Relaxed structures: amorphous Ta95Ge5 oxide

A learned potential made each cell by melting and quenching, and DFT then relaxed it at 0 K.

A cell of the glass, with its volume free (GeO72Ta28), relaxed in r2SCAN+rVV10:
101
Lattice="11.3826 0 0 0 11.3826 0 0 0 11.3826" pbc="T T T"
Ta 8.679 10.583 0.071
O 9.418 3.989 0.348
Ta 0.208 7.751 0.332
O 5.219 2.181 0.397
O 7.257 0.253 0.645
O 4.824 4.704 0.599
Ta 2.45 10.379 0.596
O 11.23 1.898 0.669
O 0.556 6.059 0.843
O 8.414 8.833 0.833
Ta 5.298 0.362 0.908
O 4.257 10.026 0.98
O 6.261 7.163 1.342
O 3.198 0.837 1.453
Ta 4.602 6.245 1.541
Ta 10.597 3.374 1.678
O 9.834 10.93 1.691
O 11.053 8.528 1.917
O 1.102 3.749 2.057
O 1.4 10.357 2.144
O 2.766 6.418 2.169
Ta 7.522 8.171 2.373
O 5.662 0.402 2.743
O 10.518 5.117 2.793
Ta 1.241 5.484 2.826
O 9.784 2.45 3.062
Ta 10.835 10.245 3.054
Ta 2.368 0.74 3.171
O 6.259 9.206 3.172
O 5.045 5.928 3.401
O 8.069 6.591 3.356
O 0.424 0.669 3.463
O 9.06 9.068 3.458
O 3.419 10.864 3.924
O 2.783 2.235 4.151
O 0.294 6.727 4.159
Ta 9.657 6.142 4.267
O 2.054 4.852 4.358
Ta 5.483 10.746 4.373
O 9.705 11.219 4.379
O 6.678 4.001 4.619
Ta 10.426 1.681 4.765
O 0.154 9.417 4.968
Ta 5.392 5.329 5.146
O 7.25 10.693 5.1
O 0.367 3.007 5.165
O 9.24 4.751 5.318
Ta 8.728 9.558 5.388
O 5.197 0.852 5.47
O 9.726 7.631 5.495
O 4.7 9.42 5.526
Ta 2.23 3.387 5.685
O 8.879 2.115 5.764
O 4.029 4.294 5.752
Ta 0.555 7.711 5.867
O 0.119 0.693 6.034
O 2.382 7.853 6.109
O 7.421 8.36 6.129
Ta 7.748 3.591 6.207
O 5.041 6.939 6.235
O 6.953 5.498 6.514
O 3.139 2.04 6.8
O 6.167 2.868 6.95
O 2.058 10.266 6.906
O 9.601 10.258 6.884
O 11.273 6.225 6.99
Ta 3.611 9.225 7.027
Ta 0.164 10.605 7.119
Ta 4.885 1.456 7.257
O 1.714 4.189 7.352
Ta 6.583 7.202 7.39
O 11.377 8.583 7.619
O 4.336 10.963 7.837
O 6.694 0.544 7.906
O 8.524 3.963 7.933
O 5.691 8.864 8.053
O 8.462 7.108 8.213
Ta 10.288 6.98 8.452
O 0.278 0.262 8.615
O 3.284 8.19 8.651
O 5.499 6.396 8.929
Ta 6.164 10.521 8.917
O 4.793 2.209 9.127
Ge 1.95 4.292 9.063
O 10.255 5.342 9.451
O 1.801 6.015 9.473
O 9.972 2.358 9.603
O 3.72 4.518 9.56
Ta 3.73 6.643 9.582
O 1.261 2.905 9.837
Ta 9.021 3.909 9.752
O 7.756 10.026 9.832
Ta 0.169 1.307 10.245
O 7.07 3.803 10.18
O 10.541 7.927 10.156
Ta 5.259 3.447 10.411
O 5.232 11.158 10.397
O 10.165 11.297 10.597
O 1.714 0.181 10.754
O 3.991 7.215 11.296
O 1.771 8.716 11.319

A cell of the glass, with its volume free (GeO72Ta28), relaxed in r2SCAN+rVV10:
101
Lattice="11.4655 0 0 0 11.4655 0 0 0 11.4655" pbc="T T T"
O 3.229 4.116 0.293
O 5.693 5.481 0.342
O 10.168 2.527 0.548
O 6.903 2.94 0.503
O 10.392 5.324 0.59
O 5.419 0.495 0.729
Ta 2.293 7.382 0.94
O 7.553 10.2 1.23
O 11.411 10.158 1.373
O 2.429 10.924 1.444
Ta 9.704 6.873 1.507
Ta 9.431 10.454 1.484
O 3.678 8.368 1.604
Ta 6.49 4.41 1.672
Ta 10.518 3.856 1.827
O 7.961 6.333 1.791
O 0.915 3.841 1.944
O 0.467 7.534 1.979
O 4.904 3.578 2.097
O 2.558 5.884 2.055
Ta 2.892 3.989 2.168
Ta 6.028 10.797 2.187
O 8.399 3.909 2.387
O 9.662 8.691 2.383
O 2.681 2.012 2.589
O 5.913 9.011 2.889
O 9.649 0.04 2.971
Ta 2.594 0.297 3.147
O 10.147 5.599 3.079
Ta 0.307 9.093 3.078
O 4.273 10.803 3.136
O 6.855 0.309 3.504
O 10.663 2.668 3.494
Ta 4.179 8.588 3.557
O 2.121 9.023 3.562
O 0.702 11.254 3.6
O 6.391 5.027 3.661
Ta 8.338 5.276 3.902
O 3.448 4.383 4.022
O 4.498 6.848 4.003
Ta 10.821 1.082 4.324
O 8.451 7.033 4.634
O 10.84 8.619 4.646
O 2.939 0.623 5.007
O 7.846 9.782 5.092
Ta 4.658 5.204 5.222
Ta 7.555 0.278 5.335
O 8.643 4.098 5.251
O 9.28 0.877 5.413
O 4.199 9.131 5.413
O 6.822 2.003 5.527
Ta 9.127 8.519 5.641
O 0.519 1.367 5.769
O 6.386 5.175 6.297
O 3.875 6.466 6.445
O 4.181 3.774 6.477
O 9.989 10.023 6.617
Ta 2.136 0.677 6.692
Ta 7.446 3.425 6.735
Ge 4.495 8.083 6.784
O 11.163 4.382 6.92
O 6.241 7.884 6.966
O 7.275 11.342 7.211
O 8.916 7.575 7.275
O 3.83 11.305 7.292
O 1.089 10.78 7.478
O 8.927 2.668 7.567
O 2.513 2.065 7.857
O 6.091 2.877 7.907
O 8.212 4.94 7.96
Ta 6.937 6.425 8.01
Ta 4.169 3.022 8.244
Ta 10.875 10.268 8.246
Ta 10.13 4.101 8.272
O 4.035 8.842 8.286
O 11.201 8.469 8.666
O 9.754 0.449 8.762
Ta 4.364 10.633 8.943
Ta 7.917 11.125 8.944
O 3.256 4.477 8.963
O 5.477 5.912 9.015
O 8.96 9.566 9.173
O 10.285 5.815 9.26
O 4.659 1.159 9.374
O 10.997 2.805 9.426
Ta 9.64 7.545 9.399
O 7.759 7.16 9.532
O 6.189 10.38 9.5
O 7.484 1.228 9.978
O 0.066 10.873 10.024
O 5.127 3.384 10.134
O 2.99 10.658 10.196
Ta 4.258 5.182 10.493
Ta 10.762 1.33 10.589
Ta 5.933 1.767 10.845
O 3.094 6.638 10.874
O 9.79 7.839 11.279
O 1.422 8.698 11.268
Ta 1.467 10.578 11.348
O 9.473 0.069 11.419
O 0.935 1.119 11.429

A cell of the glass, with its volume free (GeO72Ta28), relaxed in r2SCAN+rVV10:
101
Lattice="11.3119 0 0 0 11.3119 0 0 0 11.3119" pbc="T T T"
O 2.719 6.986 0.062
O 2.149 9.947 0.059
Ta 3.744 3.739 0.45
O 10.07 3.652 0.383
Ta 8.483 8.169 0.385
O 4.876 8.98 0.596
Ta 2.974 8.553 0.949
O 9.812 0.768 1.026
O 5.729 0.066 1.102
Ta 0.606 3.981 1.107
O 7.631 6.638 1.107
Ta 6.292 1.841 1.168
O 4.912 5.189 1.178
O 9.346 8.946 1.805
O 0.541 2.228 1.904
O 2.486 4.283 1.872
O 4.475 2.427 1.981
Ta 6.459 5.472 2.084
O 7.022 3.711 2.184
O 1.551 8.585 2.246
O 3.268 0.048 2.474
Ta 5.308 10.135 2.506
O 0.274 4.836 2.744
Ta 10.586 1.136 2.787
O 7.026 1.33 2.844
O 6.918 9.172 2.776
O 0.534 10.954 2.84
O 3.826 8.943 2.883
O 9.325 2.542 3.429
Ta 2.001 10.028 3.43
Ta 8.674 9.411 3.63
O 9.296 11.09 3.595
Ta 3.923 1.487 3.655
O 5.991 5.96 3.767
O 2.563 2.675 3.971
Ta 1.817 4.563 3.972
O 5.275 11.217 3.992
Ta 7.593 2.574 4.183
O 3.654 5.089 4.213
O 9.947 8.163 4.343
O 5.325 2.677 4.45
O 0.049 1.455 4.598
O 1.398 6.361 4.634
O 1.295 9.11 4.907
O 2.818 0.151 4.956
O 7.146 4.191 5.121
Ta 5.208 4.579 5.195
Ta 0.164 7.585 5.318
O 7.754 9.604 5.317
O 0.886 3.906 5.484
O 7.773 1.469 5.656
O 10.427 6.022 6.141
Ta 11.293 2.295 6.225
O 9.595 3.329 6.443
O 3.989 3.733 6.478
Ge 2.789 0.276 6.711
O 5.379 5.719 6.793
O 7.286 7.328 6.862
O 10.264 0.871 7.025
O 0.186 8.193 7.071
Ta 7.594 9.207 7.136
O 1.663 1.64 7.175
O 4.373 0.661 7.34
Ta 8.484 1.414 7.473
O 2.217 10.151 7.479
Ta 10.21 4.894 7.575
O 8.013 11.001 7.875
O 5.951 9.376 8.005
O 6.603 2.054 8.126
O 0.027 3.328 8.124
O 9.115 8.642 8.117
Ta 3.983 4.644 8.165
Ta 6.768 6.084 8.212
O 3.236 6.401 8.279
O 8.53 5.316 8.359
O 1.998 4.37 8.683
O 11.267 6.125 8.715
O 3.631 2.717 8.845
Ta 5.099 1.453 8.934
O 5.755 4.601 8.936
Ta 10.805 8.215 8.864
O 9.019 2.257 9.099
Ta 1.56 2.451 9.17
O 0.033 9.994 9.311
Ta 1.979 10.079 9.41
O 2.376 0.62 9.49
O 6.304 7.313 9.539
O 1.392 8.006 9.494
O 3.729 9.115 9.522
Ta 1.92 6.143 9.731
Ta 5.54 9.239 9.904
O 5.49 11.166 9.854
O 0.071 1.723 10.129
O 3.605 4.947 10.332
O 9.824 7.695 10.52
Ta 9.641 2.033 10.909
O 5.067 2.489 10.908
O 7.355 9.361 10.869
O 2.062 2.975 11.082
O 0.801 5.278 11.051
O 7.703 1.964 11.295

A cell of the glass, with its volume free (GeO72Ta28), relaxed in r2SCAN+rVV10:
101
Lattice="11.3162 0 0 0 11.3162 0 0 0 11.3162" pbc="T T T"
O 4.591 0.163 0.004
Ta 3.116 3.391 0.209
O 9.598 0.762 0.396
O 1.894 4.952 0.662
O 9.774 3.289 1.166
O 9.273 5.962 1.186
O 3.378 7.287 1.203
O 2.763 1.883 1.272
O 6.907 4.35 1.333
Ta 4.921 8.245 1.257
Ta 0.755 8.879 1.483
O 2.244 10.181 1.624
O 4.067 4.573 1.658
O 10.188 8.881 1.687
Ta 3.633 0.161 1.823
O 6.082 7.005 1.965
Ta 9.55 1.594 2.103
O 4.864 9.943 2.099
O 5.24 1.478 2.182
Ta 2.408 5.78 2.428
Ta 5.836 5.116 2.476
O 1.172 7.186 2.477
O 7.888 2.042 2.914
Ta 9.029 5.817 3.046
O 9.472 11.158 3.007
O 11.137 1.976 3.08
O 1.428 4.48 3.339
Ta 9.651 9.345 3.505
O 0.428 9.45 3.507
O 9.924 4.31 3.567
O 3.303 0.482 3.661
Ta 6.183 1.834 3.712
O 3.796 6.27 3.662
O 7.323 5.63 3.754
O 9.747 7.325 3.795
O 5.517 3.758 3.899
O 7.797 9.14 3.942
O 6.231 0.054 4.25
Ta 0.157 3.347 4.4
O 5.203 8.492 4.548
Ge 6.392 9.731 4.762
O 1.761 2.57 5.17
O 2.515 8.472 5.183
Ta 2.93 1.104 5.413
O 4.673 2.062 5.363
Ta 4.033 7.232 5.396
Ta 0.937 9.451 5.393
O 10.169 9.487 5.434
O 1.387 11.236 5.374
O 7.162 2.695 5.497
O 11.276 4.892 5.568
O 10.113 2.567 5.685
O 5.263 5.694 5.716
Ta 5.503 3.874 5.995
O 2.61 5.996 6.15
O 0.184 7.53 6.264
O 3.779 10.826 6.407
O 6.502 10.037 6.479
Ta 8.64 3.027 6.742
Ta 0.936 5.82 6.814
O 4.44 7.803 7.174
O 6.917 4.274 7.294
O 8.858 7.12 7.259
Ta 10.084 8.563 7.29
O 0.491 9.771 7.345
O 4.189 3.739 7.359
O 2.693 1.481 7.48
O 9.219 4.617 7.596
O 1.18 4.014 7.734
O 8.839 9.971 7.664
O 8.434 1.712 8.011
Ta 7.744 5.859 8.244
Ta 7.063 9.908 8.248
Ta 3.743 11.173 8.209
Ta 2.672 3.239 8.411
O 0.876 6.49 8.627
O 5.043 1.222 8.699
O 7.051 8.1 8.698
O 5.025 9.798 8.723
O 5.824 5.997 8.809
Ta 4.937 7.637 9.012
O 10.55 8.635 9.139
O 10.524 0.32 9.244
O 2.268 10.537 9.164
Ta 0.354 10.199 9.384
O 7.272 11.253 9.64
O 3.248 7.224 9.68
O 2.95 4.657 9.792
O 9.616 3.016 9.948
O 8.317 5.535 9.94
Ta 8.951 1.302 9.95
O 2.368 2.281 10.049
Ta 1.666 6.202 10.302
Ta 5.728 1.348 10.473
O 11.226 5.168 10.545
O 5.436 8.344 10.815
O 4.864 2.979 10.884
O 7.406 2.01 10.976
Ta 9.616 4.613 11.137
O 0.411 10.044 11.214
O 1.032 7.623 11.31
